Relaxed structures: Fm-3m NaI(100) on F-43m CdTe(100)

2 cells of NaI(100) on 2 of CdTe(100), with [010] along [001]; the film is strained by +2.3% and +2.3% in the plane and −0.7% along its normal. The learned potential PET-MAD placed the film on the substrate, for up to three pairs of terminations. DFT then relaxed up to 6 Å on each side of the interface, with the rest of the substrate held and the rest of the film rigid, and the same atoms of each slab alone.

The interface (14 Cd, 12 I, 12 Na and 14 Te atoms), relaxed in r2SCAN+rVV10:
52
Lattice="4.6152 4.6152 0 -4.6152 4.6152 0 0 0 51.84" pbc="T T F"
Cd 2.305 2.304 6.631
Te -0.323 2.311 6.667
Te 0.319 6.923 6.663
Cd 0 0.001 8.343
Cd 0 4.618 8.347
Te -2.309 4.63 9.993
Te 2.308 4.602 9.993
Cd -2.308 2.308 11.618
Cd 2.308 2.308 11.618
Te 0 2.308 13.25
Te 0 6.923 13.25
Cd 0 0 14.882
Cd 0 4.615 14.882
Te -2.308 4.615 16.513
Te 2.308 4.615 16.513
Cd -2.308 2.308 18.145
Cd 2.308 2.308 18.145
Te 0 2.308 19.777
Te 0 6.923 19.777
Cd 0 0 21.409
Cd 0 4.615 21.409
Te -2.295 4.611 23.029
Te 2.293 4.611 23.029
Cd 2.3 2.303 24.657
Cd 2.3 6.918 24.658
Te -0.007 1.991 26.292
Te -0.008 7.23 26.292
Cd -0.012 4.611 26.878
Na -0.008 2.092 29.433
I -2.168 4.609 29.366
I 2.146 4.61 29.367
Na -0.012 7.125 29.434
Na -2.262 4.609 32.536
Na 2.229 4.609 32.535
I -0.017 2.252 32.562
I -0.017 6.967 32.562
Na -0.021 2.303 35.722
I -2.329 4.611 35.722
I 2.286 4.611 35.722
Na -0.021 6.918 35.722
I -0.021 2.303 38.889
Na -2.329 4.611 38.889
Na 2.286 4.611 38.889
I -0.021 6.918 38.889
I -2.327 4.612 42.022
I 2.288 4.611 42.022
Na -0.006 2.309 42.083
Na -0.007 6.924 42.083
Na -2.322 4.61 45.104
Na 2.293 4.61 45.104
I -0.016 2.301 45.264
I -0.016 6.916 45.264

The strained slab of Fm-3m NaI(100) alone (12 I and 12 Na atoms), relaxed in r2SCAN+rVV10:
24
Lattice="4.6152 4.6152 0 -4.6152 4.6152 0 0 0 30.24" pbc="T T F"
I -2.333 4.609 7.162
I 2.282 4.609 7.162
Na -0.024 2.3 7.321
Na -0.024 6.916 7.321
Na -2.334 4.61 10.344
Na 2.281 4.61 10.344
I -0.028 2.305 10.404
I -0.028 6.92 10.404
Na -0.029 2.304 13.537
I -2.337 4.612 13.537
I 2.279 4.612 13.537
Na -0.029 6.919 13.537
I -0.029 2.304 16.704
Na -2.337 4.612 16.704
Na 2.279 4.612 16.704
I -0.029 6.919 16.704
I -2.335 4.613 19.836
I 2.28 4.613 19.836
Na -0.014 2.31 19.898
Na -0.014 6.925 19.898
Na -2.33 4.611 22.919
Na 2.286 4.611 22.919
I -0.024 2.302 23.078
I -0.024 6.917 23.078

The interface (14 Cd, 12 I, 12 Na and 14 Te atoms), relaxed in r2SCAN+rVV10:
52
Lattice="4.6152 4.6152 0 -4.6152 4.6152 0 0 0 56" pbc="T T F"
Te -0.024 2.299 6.929
Cd 0.002 0.595 9
Cd 0.013 4.02 8.99
Te -2.304 4.622 10.514
Te 2.309 4.622 10.525
Cd -2.283 6.926 12.169
Cd 2.286 6.935 12.171
Te 0 2.308 13.791
Te 0 6.923 13.791
Cd 0 0 15.423
Cd 0 4.615 15.423
Te -2.308 4.615 17.055
Te 2.308 4.615 17.055
Cd -2.308 2.308 18.686
Cd 2.308 2.308 18.686
Te 0 2.308 20.318
Te 0 6.923 20.318
Cd 0 0 21.95
Cd 0 4.615 21.95
Te -2.308 4.615 23.582
Te 2.308 4.615 23.582
Cd 2.313 2.334 25.227
Cd 2.311 6.916 25.182
Te -0.021 2.176 26.833
Te 0.031 6.794 26.835
Cd -4.027 4.412 28.387
Cd -0.573 4.409 28.384
Te -2.298 5.198 30.28
I -0.029 1.748 33.192
I 0.054 6.362 33.187
Na -2.294 3.999 33.291
Na 2.322 4.002 33.344
Na 0.009 1.749 36.382
I 2.322 4.05 36.427
I -2.292 4.067 36.413
Na 0.025 6.365 36.38
I 0.015 1.748 39.577
Na -2.293 4.056 39.577
Na 2.323 4.056 39.577
I 0.015 6.363 39.577
Na 0.015 1.748 42.744
I -2.293 4.056 42.744
I 2.323 4.056 42.744
Na 0.015 6.363 42.744
I 0.017 1.749 45.877
Na -2.278 4.062 45.938
Na 2.337 4.062 45.938
I 0.016 6.364 45.877
Na 0.022 1.748 48.959
Na 0.022 6.363 48.959
I -2.288 4.054 49.118
I 2.328 4.054 49.118
